Relaxed structures: Pm-3m NiAl(110) on P4/mmm TiAlN2(110) [rock salt (100)]

3 cells of NiAl(110) on 2 of TiAlN2(110), with [1-10] along [1-10]; the film is strained by +2.3% and −1.8% in the plane and +0.6% along its normal. The learned potential PET-MAD placed the film on the substrate, for up to three pairs of terminations. DFT then relaxed up to 6 Å on each side of the interface, with the rest of the substrate held and the rest of the film rigid, and the same atoms of each slab alone.

The strained slab of Pm-3m NiAl(110) alone (18 Al and 18 Ni atoms), relaxed in r2SCAN+rVV10:
36
Lattice="4.1343 0 0 0 8.4131 0 0 0 24" pbc="T T F"
Al 2.074 1.403 6.848
Al 2.074 4.207 6.848
Al 2.074 7.012 6.848
Ni 0.007 0.001 7.03
Ni 0.007 2.805 7.03
Ni 0.007 5.61 7.03
Ni 2.074 0.001 8.959
Al 0.007 1.403 8.957
Ni 2.074 2.805 8.959
Al 0.007 4.207 8.957
Ni 2.074 5.61 8.959
Al 0.007 7.012 8.957
Ni 0.007 0.001 10.972
Al 2.074 1.403 10.986
Ni 0.007 2.805 10.972
Al 2.074 4.207 10.986
Ni 0.007 5.609 10.972
Al 2.074 7.012 10.986
Ni 2.073 0.001 13.019
Al 0.007 1.403 13.009
Ni 2.073 2.805 13.019
Al 0.007 4.207 13.009
Ni 2.073 5.609 13.019
Al 0.007 7.012 13.009
Ni 0.01 0 15
Ni 0.01 2.805 15
Ni 0.01 5.609 15
Al 2.077 1.403 15.053
Al 2.077 4.208 15.053
Al 2.077 7.012 15.053
Ni 2.077 0.001 16.994
Ni 2.077 2.805 16.994
Ni 2.077 5.609 16.994
Al 0.01 1.404 17.117
Al 0.01 4.208 17.117
Al 0.01 7.013 17.117
